Relaxed structures from a DFT study of these cases:
- an inhibitor layer of acetone (bound by acetone → C3H5O* + ½ H2) on bare Mo(110)
- a full inhibitor layer of acetone (bound by acetone → C3H5O* + ½ H2) on bare Mo(110)

They can include metastable forms and reference structures, such as a clean host or a free molecule. Learned potentials proposed many of the starting structures, and made any amorphous part.

A slab (C18H30Mo88O6), relaxed in r2SCAN+rVV10 with the first 44 atoms held:
142
Lattice="12.9631 0 0 -6.1003 11.8623 0 0 0 25" pbc="T T F"
Mo 6.482 0 6
Mo 9.15 0.539 6
Mo 11.819 1.078 6
Mo 1.525 1.618 6
Mo 4.194 2.157 6
Mo 6.863 2.696 6
Mo 9.532 3.235 6
Mo -0.762 3.774 6
Mo 1.906 4.314 6
Mo 4.575 4.853 6
Mo 7.244 5.392 6
Mo -3.05 5.931 6
Mo -0.381 6.47 6
Mo 2.288 7.01 6
Mo 4.957 7.549 6
Mo 7.625 8.088 6
Mo -2.669 8.627 6
Mo 0 9.166 6
Mo 2.669 9.706 6
Mo 5.338 10.245 6
Mo -4.957 10.784 6
Mo -2.288 11.323 6
Mo 0 0 8.223
Mo 2.669 0.539 8.223
Mo 5.338 1.078 8.223
Mo 8.007 1.618 8.223
Mo 10.676 2.157 8.223
Mo 0.381 2.696 8.223
Mo 3.05 3.235 8.223
Mo 5.719 3.774 8.223
Mo 8.388 4.314 8.223
Mo -1.906 4.853 8.223
Mo 0.763 5.392 8.223
Mo 3.431 5.931 8.223
Mo 6.1 6.47 8.223
Mo 8.769 7.01 8.223
Mo -1.525 7.549 8.223
Mo 1.144 8.088 8.223
Mo 3.813 8.627 8.223
Mo 6.482 9.166 8.223
Mo -3.813 9.706 8.223
Mo -1.144 10.245 8.223
Mo 1.525 10.784 8.223
Mo 4.194 11.323 8.223
Mo 9.143 0.566 10.431
Mo 9.527 3.225 10.417
Mo 4.575 4.846 10.445
Mo -0.388 6.497 10.431
Mo -0.004 9.156 10.417
Mo -4.956 10.777 10.445
Mo 11.828 1.061 10.461
Mo 1.511 1.624 10.451
Mo 4.215 2.145 10.454
Mo 6.842 2.696 10.498
Mo -0.761 3.773 10.47
Mo 1.903 4.323 10.474
Mo 7.232 5.405 10.462
Mo 9.919 5.906 10.459
Mo 2.296 6.992 10.461
Mo 4.943 7.555 10.451
Mo 7.646 8.076 10.454
Mo -2.689 8.627 10.498
Mo 2.671 9.704 10.47
Mo 5.335 10.254 10.474
Mo -2.3 11.336 10.462
Mo 0.387 11.837 10.46
Mo 2.604 0.497 12.549
Mo 6.037 6.427 12.548
Mo 7.942 1.495 12.615
Mo 10.649 2.179 12.641
Mo 3.061 3.285 12.556
Mo -1.848 4.88 12.595
Mo 0.739 5.41 12.617
Mo -1.59 7.427 12.615
Mo 1.118 8.11 12.642
Mo 6.493 9.217 12.555
Mo 1.586 10.811 12.596
Mo 4.171 11.341 12.616
Mo -0.019 0.059 12.675
Mo 5.278 1.071 12.739
Mo 0.382 2.647 12.653
Mo 5.777 3.763 12.673
Mo 8.351 4.37 12.724
Mo 3.412 5.99 12.675
Mo 8.71 7.003 12.739
Mo 3.814 8.577 12.652
Mo -3.754 9.694 12.673
Mo -1.18 10.301 12.725
O 10.005 3.806 14.067
O 0.474 9.736 14.068
O 3.803 0.908 14.305
O 2.122 5.478 14.315
O 7.235 6.84 14.305
O 5.551 11.41 14.314
C 9.395 1.566 14.507
C 1.828 3.108 14.486
C -0.137 7.495 14.507
C 5.26 9.039 14.485
H 0.736 3.375 14.6
C 7.166 4.434 14.618
H 4.168 9.304 14.599
C -2.366 10.364 14.618
H 8.311 1.857 14.651
C 10.363 2.614 14.731
C 2.67 4.262 14.676
C 7.919 5.7 14.671
H -1.22 7.785 14.651
C 0.832 8.543 14.732
C 6.101 10.195 14.675
C -1.614 11.631 14.673
H 6.074 4.594 14.758
H -3.458 10.523 14.759
H 9.602 0.661 15.073
H 2.106 2.241 15.079
H 0.071 6.591 15.073
H 5.539 8.172 15.078
H 7.524 3.691 15.33
H -2.007 9.621 15.33
H -3.502 6.842 15.65
H 6.025 0.912 15.657
H -5.251 11.123 15.75
C 5.418 0.019 15.831
H -1.023 3.561 15.812
H 4.282 5.188 15.751
C 8.853 5.95 15.828
H 2.408 9.488 15.816
C 11.212 2.759 15.947
C 3.592 4.349 15.858
C 1.679 8.686 15.948
C 7.022 10.283 15.857
H 4.162 3.425 15.972
H 9.519 5.106 15.995
H 7.593 9.361 15.972
H -0.016 11.038 16
H 11.746 1.825 16.133
H 2.212 7.752 16.134
H 4.821 0.183 16.737
H 8.259 6.116 16.735
H 10.604 2.989 16.832
H 3.003 4.509 16.771
H 1.071 8.916 16.833
H 6.432 10.444 16.769
